Relaxed point defects in Mg3Cd5O8 (R-3m)

Each is one defect in a periodic cell, named by the atoms that it adds and removes. Nearby atoms may have rearranged, and its site needn't be the most stable one. Unless it was free, the lattice is the bulk crystal's, which may come from another functional.

One O vacancy (Cd65Mg39O103, charge +2), relaxed in r2SCAN:
207
Lattice="12.8046 -3.6964 5.2814 9.6034 1.8482 -10.5628 3.2011 9.2409 10.5628" pbc="T T T"
Cd 16 0.012 -7.91
Cd 11.203 2.77 -7.914
O 12.813 1.769 -6.469
O 9.602 1.864 -6.461
O 11.11 4.673 -6.498
Mg 7.997 0.924 -5.272
Mg 11.208 0.927 -5.272
Mg 14.412 0.93 -5.271
Mg 17.613 0.918 -5.266
Mg 9.612 3.692 -5.271
Cd 12.804 3.697 -5.278
Mg 11.212 6.46 -5.277
O 12.809 0.01 -4.096
O 9.599 0.096 -4.083
O 16.031 0.095 -4.071
O 19.245 0.059 -4.093
O 8.083 2.744 -4.099
O 11.129 2.736 -4.085
O 14.504 2.738 -4.089
O 9.595 5.547 -4.14
O 12.801 5.626 -4.092
O 17.608 2.721 -4.05
Cd 11.203 -0.911 -2.635
Cd 14.401 -0.924 -2.633
Cd 17.59 -0.949 -2.633
Cd 20.794 -0.946 -2.634
Cd 15.984 1.848 -2.631
Cd 19.127 1.806 -2.567
Cd 6.393 1.851 -2.631
Cd 9.597 1.854 -2.637
Cd 12.8 1.854 -2.634
Cd 7.997 4.624 -2.641
Cd 11.197 4.622 -2.637
Cd 14.396 4.624 -2.637
Cd 17.582 4.641 -2.617
Cd 12.8 7.389 -2.644
O 20.851 1.006 -1.251
O 15.995 -1.858 -1.164
O 19.197 -1.93 -1.193
O 4.699 0.986 -1.176
O 8.069 0.983 -1.186
O 11.118 0.978 -1.181
O 14.472 0.969 -1.184
O 17.51 0.954 -1.179
O 9.595 3.613 -1.193
O 16.011 3.607 -1.191
O 6.383 3.704 -1.175
O 12.801 3.695 -1.168
O 19.23 3.686 -1.226
O 11.278 6.506 -1.198
O 14.332 6.514 -1.201
O 12.804 9.146 -1.199
Mg 3.189 0.014 0.005
Cd 6.39 0.015 0.002
Mg 9.598 0.013 0.001
Cd 12.794 0.004 -0.004
Mg 15.996 -0.008 0.005
Cd 19.197 -0.011 0.022
Mg 4.784 2.782 0.002
Mg 7.988 2.783 -0.001
Mg 11.198 2.777 -0.002
Mg 14.399 2.779 0.003
Mg 17.582 2.769 0.02
Mg 20.794 2.78 0.01
Cd 9.598 5.547 -0.001
Mg 12.805 5.547 -0.004
Cd 16.003 5.557 0.003
Mg 19.199 5.58 0.024
Mg 11.203 8.306 -0.004
Mg 14.404 8.318 -0.002
Cd 12.807 11.072 0.007
O 11.129 -0.965 1.22
O 14.469 -0.967 1.206
O 17.518 -0.969 1.21
O 4.717 -0.945 1.206
O 8.076 -0.944 1.213
O 3.151 1.88 1.186
O 6.383 1.947 1.202
O 9.598 1.855 1.2
O 12.803 1.937 1.218
O 16.006 1.853 1.173
O 19.202 1.944 1.175
O 4.855 4.577 1.202
O 7.915 4.582 1.195
O 11.267 4.572 1.209
O 14.331 4.586 1.192
O 17.697 4.582 1.174
O 20.727 4.581 1.173
O 12.803 7.393 1.176
O 19.205 7.41 1.186
O 9.601 7.479 1.198
O 16.005 7.494 1.196
O 11.122 10.127 1.189
O 14.473 10.143 1.207
Cd 12.811 -1.857 2.615
Cd 9.586 -1.844 2.632
Cd 4.796 0.929 2.645
Cd 7.992 0.932 2.639
Cd 11.206 0.927 2.641
Cd 14.41 0.922 2.617
Cd 17.6 0.93 2.645
Cd 3.203 3.701 2.645
Cd 6.404 3.701 2.642
Cd 9.597 3.707 2.637
Cd 12.799 3.718 2.628
Cd 16.026 3.72 2.624
Cd 19.21 3.703 2.636
Cd 22.401 3.687 2.636
Cd 8.003 6.471 2.641
Cd 11.202 6.475 2.647
Cd 14.406 6.478 2.638
Cd 17.606 6.486 2.644
Cd 20.806 6.473 2.642
Cd 9.599 9.233 2.647
Cd 12.802 9.233 2.648
Cd 16.005 9.246 2.648
Cd 15.996 -1.848 2.653
O 11.12 -2.795 4.045
O 14.381 2.863 4.044
O 14.437 -2.698 4.097
O 15.955 -0.064 4.096
O 6.439 0.016 4.126
O 4.883 2.817 4.09
O 7.951 2.806 4.1
O 17.683 2.826 4.079
O 20.729 2.813 4.076
O 12.806 5.441 4.103
O 6.404 5.453 4.086
O 9.612 5.515 4.122
O 19.211 5.468 4.08
O 22.401 5.53 4.104
O 16.014 5.57 4.107
O 8.077 8.352 4.093
O 11.123 8.359 4.093
O 14.48 8.368 4.092
O 17.541 8.383 4.095
O 20.906 8.376 4.106
O 9.674 -0.08 4.176
O 12.735 0.042 4.182
O 11.309 2.761 4.173
Mg 11.185 -1.131 5.147
Mg 12.974 1.974 5.145
Mg 14.369 -0.902 5.277
Mg 6.396 1.859 5.278
Cd 9.604 1.853 5.294
Cd 16.019 1.859 5.286
Mg 19.204 1.856 5.275
Mg 4.802 4.621 5.282
Mg 7.991 4.626 5.277
Mg 11.214 4.627 5.293
Mg 17.615 4.632 5.277
Mg 20.802 4.613 5.277
Mg 14.446 4.669 5.266
Mg 22.393 7.338 5.267
Cd 6.4 7.392 5.288
Mg 9.601 7.393 5.29
Cd 12.802 7.399 5.285
Mg 16.015 7.411 5.286
Cd 19.207 7.399 5.283
Mg 7.992 10.159 5.293
O 12.71 -1.679 6.461
O 14.209 0.924 6.459
O 12.769 3.639 6.466
O 6.417 3.689 6.452
O 9.648 3.731 6.51
O 19.205 3.7 6.45
O 15.995 3.792 6.466
O 4.72 6.417 6.469
O 8.082 6.405 6.473
O 11.133 6.41 6.488
O 14.477 6.422 6.477
O 17.533 6.432 6.479
O 20.89 6.435 6.476
O 9.598 9.243 6.466
O 6.392 9.323 6.488
Cd 12.794 0.006 7.93
Cd 14.416 2.795 7.922
Cd 17.613 2.781 7.922
Cd 19.204 5.539 7.924
Cd 6.394 5.556 7.925
Cd 9.592 5.573 7.932
Cd 12.815 5.577 7.927
Cd 16.011 5.554 7.924
Cd 4.793 8.315 7.923
Cd 7.994 8.326 7.93
Cd 11.2 8.329 7.931
Cd 11.2 2.869 7.994
O 12.752 1.767 9.307
O 15.989 1.838 9.374
O 8.084 4.674 9.373
O 11.124 4.695 9.384
O 14.465 4.665 9.359
O 17.524 4.654 9.366
O 9.596 7.325 9.379
O 15.995 7.306 9.375
O 6.393 7.409 9.392
O 12.8 7.41 9.403
Cd 12.806 3.707 10.575
Mg 16.006 3.693 10.557
Mg 7.995 6.489 10.571
Mg 11.198 6.487 10.572
Mg 14.401 6.472 10.565
Mg 17.601 6.46 10.56
O 14.471 2.706 11.733
O 16 5.532 11.729
O 12.798 5.638 11.76
Cd 14.404 4.592 13.185

One Cd vacancy (Cd64Mg39O104, charge -2), relaxed in r2SCAN:
207
Lattice="12.8046 -3.6964 5.2814 9.6034 1.8482 -10.5628 3.2011 9.2409 10.5628" pbc="T T T"
Cd 11.203 2.772 -7.909
O 9.569 1.841 -6.499
O 12.804 1.753 -6.487
O 11.148 4.67 -6.491
Mg 8.01 0.93 -5.283
Mg 17.6 0.929 -5.279
Mg 9.593 3.7 -5.291
Mg 11.207 6.45 -5.272
Mg 11.247 0.945 -5.223
Mg 14.361 0.945 -5.223
Cd 12.804 3.633 -5.203
O 12.803 -0.1 -4.2
O 11.014 2.778 -4.194
O 14.593 2.778 -4.192
O 19.209 -0.011 -4.111
O 9.596 0.092 -4.099
O 16.012 0.093 -4.099
O 8.062 2.714 -4.072
O 17.547 2.713 -4.068
O 9.604 5.554 -4.107
O 12.804 5.631 -4.099
Cd 17.578 -0.911 -2.636
Cd 20.793 -0.923 -2.649
Cd 11.272 -0.792 -2.636
Cd 14.337 -0.791 -2.636
Cd 6.418 1.848 -2.643
Cd 9.71 1.848 -2.641
Cd 15.899 1.847 -2.64
Cd 19.192 1.847 -2.638
Cd 11.272 4.488 -2.645
Cd 14.338 4.488 -2.645
Cd 8.032 4.606 -2.646
Cd 17.582 4.606 -2.644
Cd 12.805 7.362 -2.637
O 16.006 -1.858 -1.175
O 19.195 -1.936 -1.196
O 4.723 0.969 -1.2
O 8.062 0.982 -1.213
O 17.548 0.982 -1.21
O 20.886 0.972 -1.193
O 9.598 3.603 -1.182
O 16.013 3.603 -1.181
O 6.402 3.707 -1.171
O 19.21 3.705 -1.168
O 11.268 6.523 -1.196
O 14.339 6.523 -1.196
O 12.807 9.151 -1.202
O 11.017 0.918 -1.089
O 14.596 0.918 -1.086
O 12.806 3.797 -1.081
Cd 12.806 0.063 -0.077
Mg 11.249 2.75 -0.059
Mg 14.362 2.752 -0.058
Mg 3.203 0.001 -0.001
Cd 6.404 0.005 -0.002
Mg 9.595 -0.006 0.006
Mg 16.018 -0.004 0.01
Cd 19.207 0 0
Mg 4.801 2.772 0.001
Mg 8.011 2.767 -0.002
Mg 17.599 2.765 0.002
Mg 20.811 2.774 0.006
Mg 6.406 5.547 0.001
Cd 9.616 5.538 -0.005
Mg 12.803 5.544 -0.001
Cd 15.995 5.538 -0.007
Mg 19.208 5.544 -0.003
Mg 11.203 8.311 -0.006
Mg 14.409 8.312 -0.006
Cd 12.806 11.086 0
O 4.724 -0.965 1.186
O 8.084 -0.975 1.184
O 11.149 -0.974 1.208
O 14.462 -0.974 1.209
O 17.528 -0.973 1.194
O 3.199 1.843 1.169
O 6.39 1.94 1.19
O 9.572 1.856 1.212
O 12.806 1.943 1.207
O 16.041 1.855 1.218
O 19.218 1.936 1.197
O 4.875 4.581 1.194
O 7.92 4.585 1.193
O 11.261 4.591 1.236
O 14.348 4.594 1.236
O 17.692 4.586 1.193
O 20.737 4.581 1.197
O 12.801 7.396 1.166
O 19.216 7.393 1.163
O 9.597 7.482 1.195
O 16.013 7.482 1.184
O 11.124 10.113 1.182
O 14.488 10.121 1.185
Cd 9.606 -1.846 2.642
Cd 12.805 -1.842 2.629
Cd 16.004 -1.847 2.639
Cd 8.003 0.924 2.641
Cd 11.207 0.924 2.626
Cd 14.407 0.923 2.627
Cd 17.621 0.922 2.649
Cd 6.4 3.695 2.639
Cd 9.602 3.698 2.644
Cd 12.803 3.701 2.642
Cd 16.007 3.699 2.643
Cd 19.212 3.692 2.64
Cd 22.425 3.669 2.64
Cd 8.002 6.472 2.64
Cd 11.205 6.472 2.648
Cd 14.405 6.468 2.641
Cd 17.606 6.465 2.633
Cd 20.809 6.465 2.641
Cd 9.599 9.245 2.641
Cd 12.803 9.239 2.638
Cd 16.007 9.235 2.64
Cd 4.8 0.924 2.655
Cd 3.201 3.689 2.653
O 14.463 8.344 4.046
O 17.55 8.346 4.045
O 11.132 -2.733 4.087
O 14.481 -2.731 4.087
O 9.616 -0.092 4.091
O 16.006 -0.09 4.092
O 6.434 -0.008 4.069
O 12.807 0.004 4.112
O 4.858 2.822 4.073
O 7.921 2.823 4.097
O 11.283 2.812 4.097
O 14.323 2.815 4.096
O 17.687 2.824 4.098
O 20.73 2.813 4.091
O 6.401 5.456 4.085
O 9.595 5.543 4.117
O 12.798 5.454 4.098
O 16.009 5.542 4.116
O 19.213 5.455 4.086
O 22.408 5.541 4.103
O 8.074 8.355 4.084
O 11.119 8.35 4.088
O 20.89 8.352 4.087
Mg 11.205 -0.924 5.28
Mg 14.406 -0.925 5.281
Cd 9.602 1.843 5.284
Mg 12.804 1.846 5.282
Mg 6.411 1.854 5.276
Cd 16.006 1.85 5.281
Mg 4.798 4.601 5.291
Mg 7.996 4.621 5.289
Mg 11.205 4.621 5.286
Mg 14.402 4.624 5.288
Mg 17.607 4.626 5.287
Mg 20.808 4.621 5.281
Cd 6.395 7.392 5.281
Mg 9.603 7.392 5.285
Cd 12.816 7.398 5.289
Mg 16.007 7.394 5.283
Cd 19.195 7.399 5.286
Mg 22.405 7.39 5.279
O 9.6 9.231 6.449
O 12.805 -1.76 6.47
O 11.283 0.878 6.482
O 14.331 0.882 6.476
O 6.402 3.706 6.459
O 12.802 3.693 6.464
O 19.207 3.7 6.459
O 9.602 3.782 6.479
O 16.004 3.786 6.483
O 4.719 6.425 6.475
O 8.074 6.425 6.478
O 11.124 6.427 6.475
O 14.472 6.414 6.477
O 17.542 6.414 6.477
O 20.886 6.428 6.471
O 6.403 9.327 6.476
Cd 12.807 -0.002 7.923
Cd 11.2 2.774 7.924
Cd 14.406 2.775 7.928
Cd 17.603 2.777 7.926
Cd 6.386 5.519 7.922
Cd 9.604 5.544 7.922
Cd 12.823 5.57 7.921
Cd 16.006 5.575 7.918
Cd 19.19 5.571 7.922
Cd 4.801 8.313 7.916
Cd 8.007 8.315 7.92
Cd 11.228 8.329 7.926
O 12.804 1.761 9.368
O 16.005 1.855 9.393
O 8.083 4.661 9.369
O 11.134 4.663 9.366
O 14.489 4.664 9.368
O 17.524 4.664 9.367
O 9.604 7.306 9.366
O 16.007 7.306 9.381
O 6.406 7.395 9.381
O 12.805 7.383 9.384
Cd 12.812 3.697 10.563
Mg 16.006 3.696 10.563
Mg 8.003 6.467 10.558
Mg 11.211 6.468 10.554
Mg 14.41 6.488 10.553
Mg 17.604 6.487 10.553
Mg 20.804 6.466 10.557
O 16.007 5.538 11.733
O 14.489 2.728 11.758
O 12.807 5.633 11.758
Cd 14.408 4.616 13.2
Cd 9.605 7.391 13.2
